Relaxed structures: I4/mmm Sr4As2O(101) on Cmc21 Zn2PN3(100)

2 cells of Sr4As2O(101) on 3 of Zn2PN3(100), with [010] along [001]; the film is strained by +1.7% and −4.1% in the plane and +1.0% along its normal. The learned potential PET-MAD placed the film on the substrate, for up to three pairs of terminations. DFT then relaxed up to 6 Å on each side of the interface, with the rest of the substrate held and the rest of the film rigid, and the same atoms of each slab alone.

The interface (20 As, 72 N, 10 O, 24 P, 40 Sr and 48 Zn atoms), relaxed in r2SCAN+rVV10:
214
Lattice="4.9199 0 0 0 16.3134 0 0 0 56" pbc="T T F"
N 1.987 1.644 7.582
N 4.447 3.795 7.583
N 1.987 7.081 7.582
N 4.447 9.233 7.583
N 1.987 12.519 7.582
N 4.447 14.67 7.583
Zn 0.092 1.952 7.669
Zn 2.554 3.486 7.671
Zn 0.092 7.389 7.669
Zn 2.554 8.924 7.671
Zn 0.092 12.827 7.669
Zn 2.554 14.362 7.671
P 2.394 0.882 8.933
P 4.854 4.558 8.933
P 2.394 6.32 8.933
P 4.854 9.996 8.933
P 2.394 11.757 8.933
P 4.854 15.434 8.933
N 4.109 0.652 8.952
N 1.65 4.788 8.953
N 4.109 6.09 8.952
N 1.65 10.226 8.953
N 4.109 11.527 8.952
N 1.65 15.664 8.953
N 1.997 1.648 10.311
N 4.457 3.79 10.31
N 1.997 7.086 10.311
N 4.457 9.228 10.31
N 1.997 12.524 10.311
N 4.457 14.666 10.31
Zn 0.005 1.855 10.534
Zn 2.465 3.583 10.534
Zn 0.005 7.293 10.534
Zn 2.465 9.021 10.534
Zn 0.005 12.73 10.534
Zn 2.465 14.459 10.534
Zn 2.457 0.866 12.083
Zn 4.915 4.571 12.084
Zn 2.457 6.304 12.083
Zn 4.915 10.009 12.084
Zn 2.457 11.742 12.083
Zn 4.915 15.446 12.084
N 4.45 1.066 12.288
N 1.99 4.371 12.288
N 4.45 6.504 12.288
N 1.99 9.809 12.288
N 4.45 11.942 12.288
N 1.99 15.247 12.288
P 4.857 1.851 13.631
N 1.639 2.075 13.631
N 4.099 3.363 13.631
P 2.397 3.587 13.631
P 4.857 7.289 13.631
N 1.639 7.513 13.631
N 4.099 8.8 13.631
P 2.397 9.025 13.631
P 4.857 12.727 13.631
N 1.639 12.951 13.631
N 4.099 14.238 13.631
P 2.397 14.462 13.631
N 4.45 1.066 14.975
N 1.99 4.371 14.975
N 4.45 6.504 14.975
N 1.99 9.809 14.975
N 4.45 11.942 14.975
N 1.99 15.247 14.975
Zn 2.459 0.865 15.165
Zn 4.919 4.572 15.165
Zn 2.459 6.303 15.165
Zn 4.919 10.01 15.165
Zn 2.459 11.741 15.165
Zn 4.919 15.448 15.165
Zn 4.919 1.853 16.752
Zn 2.459 3.584 16.752
Zn 4.919 7.291 16.752
Zn 2.459 9.022 16.752
Zn 4.919 12.729 16.752
Zn 2.459 14.46 16.752
N 1.99 1.652 16.942
N 4.45 3.785 16.942
N 1.99 7.09 16.942
N 4.45 9.223 16.942
N 1.99 12.528 16.942
N 4.45 14.661 16.942
N 4.099 0.644 18.286
P 2.397 0.868 18.286
P 4.857 4.57 18.286
N 1.639 4.794 18.286
N 4.099 6.081 18.286
P 2.397 6.306 18.286
P 4.857 10.008 18.286
N 1.639 10.232 18.286
N 4.099 11.519 18.286
P 2.397 11.744 18.286
P 4.857 15.445 18.286
N 1.639 15.67 18.286
N 1.98 1.66 19.625
N 4.445 3.773 19.624
N 1.992 7.1 19.632
N 4.443 9.231 19.64
N 1.988 12.515 19.641
N 4.45 14.655 19.629
Zn 4.909 1.845 19.844
Zn 2.455 3.59 19.821
Zn 0.004 7.3 19.808
Zn 4.919 12.729 19.83
Zn 2.465 14.442 19.788
Zn 2.451 9.029 19.864
Zn 2.45 0.845 21.355
Zn 4.918 4.596 21.361
Zn 2.458 6.319 21.426
Zn 4.916 10.017 21.398
Zn 2.459 11.746 21.425
Zn 4.916 15.432 21.412
N 1.988 15.212 21.54
N 4.434 1.042 21.624
N 1.985 4.387 21.572
N 4.453 6.535 21.568
N 4.455 11.958 21.612
N 1.984 9.813 21.675
N 1.63 2.086 22.896
N 4.088 3.365 22.891
P 2.385 14.483 22.924
P 4.849 1.851 22.971
P 2.381 3.627 22.951
P 4.853 7.253 22.961
N 1.636 7.496 22.985
N 4.093 8.79 23.003
P 2.382 9.001 23.033
P 4.835 12.738 22.99
N 1.637 12.953 23.008
N 4.092 14.258 22.965
Zn 2.561 0.838 24.142
Zn 0.076 4.555 24.218
N 4.429 6.425 24.25
Zn 0.085 10.133 24.223
N 1.961 15.331 24.209
N 1.991 4.36 24.305
N 4.428 11.964 24.339
N 4.467 1.139 24.37
N 1.986 9.759 24.428
Zn 2.518 11.657 24.429
Zn 4.904 15.466 24.528
Zn 2.445 6.277 24.603
O 2.261 6.921 26.426
O 4.698 15.088 26.403
Sr 2.305 14.428 26.464
Sr 4.771 6.498 26.658
Sr 4.711 1.145 27.183
Sr 2.26 9.232 27.227
As 2.279 12.015 28.306
As 4.746 3.908 28.356
Sr 4.749 14.066 28.619
Sr 2.295 5.816 28.651
As 2.272 16.217 29.127
As 4.738 8.094 29.245
Sr 2.279 2.736 30.266
Sr 4.738 10.932 30.264
O 2.284 5.474 31.046
Sr 2.283 13.578 31.025
O 4.742 13.63 31.023
Sr 4.745 5.424 31.062
Sr 2.283 7.994 31.803
Sr 4.743 16.151 31.803
As 4.746 2.695 32.757
As 2.286 10.852 32.757
Sr 2.284 4.743 33.349
Sr 4.744 12.9 33.349
As 4.743 6.791 33.944
As 2.283 14.947 33.944
Sr 2.287 1.494 34.896
Sr 4.747 9.651 34.896
O 2.284 4.085 35.691
Sr 4.744 4.083 35.692
Sr 2.284 12.24 35.692
O 4.744 12.241 35.691
Sr 2.283 6.673 36.487
Sr 4.743 14.83 36.487
As 4.746 1.374 37.441
As 2.286 9.531 37.441
Sr 2.284 3.422 38.033
Sr 4.744 11.579 38.033
As 4.743 5.47 38.628
As 2.283 13.627 38.628
Sr 2.287 0.173 39.579
Sr 4.747 8.33 39.579
O 2.284 2.764 40.374
Sr 4.744 2.762 40.376
Sr 2.284 10.919 40.376
O 4.744 10.92 40.374
Sr 2.283 5.352 41.17
Sr 4.743 13.509 41.17
As 4.746 0.053 42.124
As 2.286 8.21 42.124
Sr 2.284 2.102 42.716
Sr 4.744 10.258 42.716
As 4.743 4.149 43.311
As 2.283 12.306 43.311
Sr 4.748 7.073 44.312
Sr 2.288 15.23 44.312
O 2.286 1.414 45.111
Sr 4.747 1.425 45.052
Sr 2.287 9.582 45.052
O 4.746 9.571 45.111
Sr 2.283 4.099 45.67
Sr 4.743 12.256 45.67
As 2.276 6.983 46.901
As 4.736 15.14 46.901
Sr 2.289 1.162 47.617
As 4.744 3.03 47.606
Sr 4.749 9.319 47.617
As 2.284 11.187 47.606
Sr 4.732 5.738 48.401
Sr 2.272 13.895 48.401

The strained slab of I4/mmm Sr4As2O(101) alone (20 As, 10 O and 40 Sr atoms), relaxed in r2SCAN+rVV10:
70
Lattice="4.9199 0 0 0 16.3134 0 0 0 35.84" pbc="T T F"
Sr 4.747 6.517 6.902
Sr 2.287 14.675 6.904
O 2.287 7.09 7.018
O 4.748 15.247 7.019
Sr 4.747 1.038 8.163
Sr 2.287 9.194 8.162
As 4.748 3.976 8.799
As 2.288 12.132 8.8
Sr 2.288 5.84 9.126
Sr 4.748 13.996 9.126
As 4.747 8.078 9.823
As 2.288 16.235 9.824
Sr 2.289 2.818 10.873
Sr 4.748 10.974 10.873
O 2.289 5.421 11.578
Sr 4.749 5.43 11.578
Sr 2.289 13.587 11.578
O 4.749 13.578 11.578
Sr 2.289 7.988 12.367
Sr 4.749 16.145 12.367
As 4.751 2.689 13.321
As 2.291 10.846 13.321
Sr 2.29 4.737 13.913
Sr 4.75 12.894 13.913
As 4.749 6.784 14.508
As 2.289 14.941 14.508
Sr 2.293 1.488 15.459
Sr 4.753 9.645 15.459
O 2.29 4.078 16.255
Sr 4.75 4.077 16.256
Sr 2.29 12.234 16.256
O 4.75 12.235 16.255
Sr 2.289 6.667 17.05
Sr 4.749 14.824 17.05
As 4.751 1.368 18.005
As 2.291 9.525 18.005
Sr 2.29 3.416 18.597
Sr 4.75 11.573 18.597
As 4.749 5.463 19.192
As 2.289 13.62 19.192
Sr 2.293 0.167 20.143
Sr 4.753 8.324 20.143
O 2.29 2.757 20.938
Sr 4.75 2.756 20.94
Sr 2.29 10.913 20.94
O 4.75 10.914 20.938
Sr 2.289 5.346 21.734
Sr 4.749 13.503 21.734
As 4.751 0.047 22.688
As 2.291 8.204 22.688
Sr 2.29 2.095 23.28
Sr 4.75 10.252 23.28
As 4.749 4.143 23.875
As 2.289 12.299 23.875
Sr 4.753 7.067 24.876
Sr 2.293 15.224 24.876
Sr 4.752 1.419 25.616
Sr 2.292 9.576 25.616
O 2.292 1.408 25.675
O 4.751 9.564 25.675
Sr 2.288 4.093 26.234
Sr 4.748 12.25 26.234
As 2.281 6.977 27.465
As 4.741 15.133 27.465
Sr 2.295 1.156 28.181
As 4.75 3.024 28.169
Sr 4.755 9.313 28.181
As 2.29 11.181 28.169
Sr 4.737 5.732 28.965
Sr 2.277 13.889 28.965

The interface (20 As, 72 N, 10 O, 24 P, 40 Sr and 48 Zn atoms), relaxed in r2SCAN+rVV10:
214
Lattice="4.9199 0 0 0 16.3134 0 0 0 56" pbc="T T F"
N 1.987 1.644 7.551
Zn 0.092 1.952 7.637
Zn 2.554 3.486 7.639
N 4.447 3.795 7.551
N 1.987 7.081 7.551
Zn 0.092 7.389 7.637
Zn 2.554 8.924 7.639
N 4.447 9.233 7.551
N 1.987 12.519 7.551
Zn 0.092 12.827 7.637
Zn 2.554 14.362 7.639
N 4.447 14.67 7.551
N 4.109 0.652 8.92
P 2.394 0.882 8.901
P 4.854 4.558 8.902
N 1.65 4.788 8.921
N 4.109 6.09 8.92
P 2.394 6.32 8.901
P 4.854 9.996 8.902
N 1.65 10.226 8.921
N 4.109 11.527 8.92
P 2.394 11.757 8.901
P 4.854 15.434 8.902
N 1.65 15.664 8.921
N 1.997 1.648 10.279
N 4.457 3.79 10.278
N 1.997 7.086 10.279
N 4.457 9.228 10.278
N 1.997 12.524 10.279
N 4.457 14.666 10.278
Zn 0.005 1.855 10.502
Zn 2.465 3.583 10.502
Zn 0.005 7.293 10.502
Zn 2.465 9.021 10.502
Zn 0.005 12.73 10.502
Zn 2.465 14.459 10.502
Zn 2.457 0.866 12.052
Zn 4.915 4.571 12.052
Zn 2.457 6.304 12.052
Zn 4.915 10.009 12.052
Zn 2.457 11.742 12.052
Zn 4.915 15.446 12.052
N 4.45 1.066 12.256
N 1.99 4.371 12.256
N 4.45 6.504 12.256
N 1.99 9.809 12.256
N 4.45 11.942 12.256
N 1.99 15.247 12.256
P 4.857 1.851 13.6
N 1.639 2.075 13.6
N 4.099 3.363 13.6
P 2.397 3.587 13.6
P 4.857 7.289 13.6
N 1.639 7.513 13.6
N 4.099 8.8 13.6
P 2.397 9.025 13.6
P 4.857 12.727 13.6
N 1.639 12.951 13.6
N 4.099 14.238 13.6
P 2.397 14.462 13.6
N 4.45 1.066 14.944
N 1.99 4.371 14.944
N 4.45 6.504 14.944
N 1.99 9.809 14.944
N 4.45 11.942 14.944
N 1.99 15.247 14.944
Zn 2.459 0.865 15.134
Zn 4.919 4.572 15.134
Zn 2.459 6.303 15.134
Zn 4.919 10.01 15.134
Zn 2.459 11.741 15.134
Zn 4.919 15.448 15.134
Zn 4.919 1.853 16.72
Zn 2.459 3.584 16.72
Zn 4.919 7.291 16.72
Zn 2.459 9.022 16.72
Zn 4.919 12.729 16.72
Zn 2.459 14.46 16.72
N 1.99 1.652 16.91
N 4.45 3.785 16.91
N 1.99 7.09 16.91
N 4.45 9.223 16.91
N 1.99 12.528 16.91
N 4.45 14.661 16.91
N 4.099 0.644 18.254
P 2.397 0.868 18.254
P 4.857 4.57 18.254
N 1.639 4.794 18.254
N 4.099 6.081 18.254
P 2.397 6.306 18.254
P 4.857 10.008 18.254
N 1.639 10.232 18.254
N 4.099 11.519 18.254
P 2.397 11.744 18.254
P 4.857 15.445 18.254
N 1.639 15.67 18.254
N 1.988 1.649 19.605
N 4.44 3.77 19.589
N 1.986 7.095 19.601
N 4.45 9.239 19.616
N 1.984 12.534 19.595
N 4.449 14.649 19.593
Zn 4.917 1.836 19.804
Zn 2.45 3.575 19.789
Zn 4.917 7.316 19.793
Zn 2.461 9.029 19.816
Zn 4.915 12.719 19.806
Zn 2.461 14.461 19.778
Zn 4.915 4.605 21.293
Zn 2.463 11.714 21.317
Zn 0.007 15.438 21.341
Zn 2.453 0.868 21.405
Zn 2.454 6.326 21.372
Zn 4.913 10.007 21.444
N 1.998 15.244 21.539
N 4.444 1.046 21.577
N 1.975 4.383 21.555
N 4.451 6.533 21.578
N 1.987 9.788 21.596
N 4.445 11.954 21.584
P 4.85 1.839 22.93
N 1.629 2.059 22.901
N 4.064 3.357 22.855
P 2.355 3.56 22.91
P 4.833 7.334 22.945
N 1.645 12.963 22.889
N 4.115 14.26 22.93
P 2.406 14.489 22.907
N 1.627 7.518 22.985
N 4.092 8.819 22.975
P 2.389 9.057 23.002
P 4.859 12.712 22.967
Zn 0.068 4.669 23.975
Zn 2.598 11.624 24.01
N 1.999 15.26 24.248
Zn 0.099 15.632 24.18
N 4.455 1.163 24.325
N 1.934 4.326 24.275
Zn 2.504 6.185 24.278
N 4.419 6.487 24.271
N 1.985 9.855 24.321
N 4.467 11.947 24.318
Zn 2.526 0.878 24.773
Zn 0.054 10.002 24.85
Sr 2.448 14.381 26.542
Sr 0.013 6.429 26.691
Sr 4.825 2.685 26.796
As 2.335 0.913 27.189
As 4.811 9.229 27.169
Sr 2.389 10.97 27.175
As 2.494 5.208 28.007
As 0.001 13.355 28.123
Sr 2.428 8.083 29.229
Sr 4.861 16.25 29.206
O 4.86 2.499 29.672
Sr 2.4 2.61 29.662
O 2.405 10.647 29.68
Sr 4.866 10.768 29.766
Sr 4.865 5.031 30.484
Sr 2.409 13.259 30.508
As 4.872 7.972 31.499
As 2.406 16.154 31.525
Sr 4.867 1.911 32.071
Sr 2.407 10.068 32.071
As 2.406 3.958 32.666
As 4.866 12.115 32.666
Sr 2.41 6.819 33.617
Sr 4.87 14.975 33.617
Sr 2.407 1.251 34.414
O 4.867 1.252 34.413
O 2.407 9.409 34.413
Sr 4.867 9.408 34.414
Sr 4.866 3.841 35.208
Sr 2.406 11.997 35.208
As 4.868 6.699 36.163
As 2.408 14.855 36.163
Sr 4.867 0.59 36.755
Sr 2.407 8.747 36.755
As 2.406 2.637 37.35
As 4.866 10.794 37.35
Sr 2.41 5.498 38.301
Sr 4.87 13.654 38.301
O 2.407 8.088 39.096
Sr 4.867 8.087 39.098
Sr 2.407 16.243 39.098
O 4.867 16.245 39.096
Sr 4.866 2.52 39.892
Sr 2.406 10.677 39.892
As 4.868 5.378 40.846
As 2.408 13.534 40.846
Sr 2.407 7.426 41.438
Sr 4.867 15.583 41.438
As 2.406 1.316 42.033
As 4.866 9.473 42.033
Sr 2.41 4.177 42.985
Sr 4.87 12.333 42.985
O 2.409 6.723 43.758
Sr 4.868 6.725 43.761
Sr 2.408 14.882 43.761
O 4.869 14.88 43.758
Sr 4.867 1.194 44.48
Sr 2.408 9.351 44.48
As 4.867 4.083 45.538
As 2.407 12.24 45.538
Sr 2.407 6.327 46.215
Sr 4.867 14.484 46.215
As 2.405 0.038 46.528
As 4.865 8.195 46.528
Sr 2.408 2.988 47.223
Sr 4.868 11.145 47.223
O 2.406 5.106 48.315
O 4.866 13.263 48.315
Sr 4.866 5.676 48.471
Sr 2.406 13.833 48.471

The strained slab of I4/mmm Sr4As2O(101) alone (20 As, 10 O and 40 Sr atoms), relaxed in r2SCAN+rVV10:
70
Lattice="4.9199 0 0 0 16.3134 0 0 0 35.84" pbc="T T F"
Sr 4.866 6.403 6.907
Sr 2.406 14.56 6.907
As 2.41 0.957 7.673
Sr 4.871 2.822 7.689
As 4.87 9.113 7.673
Sr 2.411 10.979 7.689
As 2.407 5.153 8.382
As 4.867 13.31 8.382
Sr 2.41 8.042 9.629
Sr 4.87 16.199 9.629
Sr 2.411 2.553 10.231
O 4.87 2.556 10.162
O 2.41 10.712 10.162
Sr 4.871 10.71 10.231
Sr 4.871 5.08 10.972
Sr 2.411 13.237 10.972
As 4.871 7.971 12.028
As 2.411 16.128 12.028
Sr 4.871 1.914 12.553
Sr 2.411 10.07 12.553
As 2.411 3.961 13.149
As 4.87 12.118 13.149
Sr 2.415 6.821 14.1
Sr 4.875 14.978 14.1
Sr 2.412 1.254 14.897
O 4.872 1.255 14.895
O 2.412 9.412 14.895
Sr 4.872 9.41 14.897
Sr 4.871 3.843 15.691
Sr 2.411 12 15.691
As 4.873 6.701 16.645
As 2.413 14.858 16.645
Sr 4.871 0.593 17.237
Sr 2.411 8.749 17.237
As 2.411 2.64 17.832
As 4.87 10.797 17.832
Sr 2.415 5.5 18.784
Sr 4.875 13.657 18.784
O 2.412 8.091 19.579
Sr 4.872 8.089 19.58
Sr 2.412 16.246 19.58
O 4.872 16.247 19.579
Sr 4.871 2.523 20.375
Sr 2.411 10.679 20.375
As 4.873 5.38 21.329
As 2.413 13.537 21.329
Sr 2.411 7.429 21.921
Sr 4.871 15.585 21.921
As 2.411 1.319 22.516
As 4.87 9.476 22.516
Sr 2.415 4.179 23.467
Sr 4.875 12.336 23.467
O 2.413 6.726 24.241
Sr 4.873 6.728 24.244
Sr 2.413 14.884 24.244
O 4.873 14.883 24.241
Sr 4.872 1.197 24.963
Sr 2.412 9.354 24.963
As 4.872 4.086 26.02
As 2.412 12.242 26.02
Sr 2.412 6.33 26.697
Sr 4.872 14.487 26.697
As 2.41 0.041 27.011
As 4.87 8.197 27.011
Sr 2.413 2.991 27.706
Sr 4.873 11.147 27.706
O 2.411 5.109 28.797
O 4.871 13.266 28.797
Sr 4.871 5.679 28.954
Sr 2.411 13.836 28.954
